Relaxed structures: Cu3Sn with Ag on 6 of 30 Cu sites and Pb on 3 of 10 Sn sites

The cell and atoms relaxed within their starting symmetry. The learned potential PET-MAD chose the sites of any additives.

The crystal (Ag6Cu24Pb3Sn7), relaxed in r2SCAN:
{"group": "Amm2", "cell": {"a": 4.306, "b": 5.639, "c": 51.124}, "sites": [["Ag", "2a", 0, 0, 0.8878], ["Ag", "2b", 0.5, 0, 0.3292], ["Ag", "4d", 0, 0.2407, 0.8108], ["Ag", "4e", 0.5, 0.2434, 0.7771], ["Cu", "2a", 0, 0, 0.5691], ["Cu", "2a", 0, 0, 0.6603], ["Cu", "2a", 0, 0, 0.7565], ["Cu", "2a", 0, 0, 0.9776], ["Cu", "2b", 0.5, 0, 0.0341], ["Cu", "2b", 0.5, 0, 0.1248], ["Cu", "2b", 0.5, 0, 0.2124], ["Cu", "2b", 0.5, 0, 0.4436], ["Cu", "4d", 0, 0.2263, 0.4294], ["Cu", "4d", 0, 0.2306, 0.0206], ["Cu", "4d", 0, 0.2387, 0.7033], ["Cu", "4d", 0, 0.2484, 0.1122], ["Cu", "4e", 0.5, 0.2258, 0.4004], ["Cu", "4e", 0.5, 0.2293, 0.991], ["Cu", "4e", 0.5, 0.2324, 0.6741], ["Cu", "4e", 0.5, 0.2459, 0.5826], ["Pb", "2a", 0, 0, 0.2503], ["Pb", "2a", 0, 0, 0.3723], ["Pb", "2b", 0.5, 0, 0.846], ["Sn", "2a", 0, 0, 0.0675], ["Sn", "2a", 0, 0, 0.159], ["Sn", "2a", 0, 0, 0.4762], ["Sn", "2b", 0.5, 0, 0.5362], ["Sn", "2b", 0.5, 0, 0.6276], ["Sn", "2b", 0.5, 0, 0.7231], ["Sn", "2b", 0.5, 0, 0.9434]]}
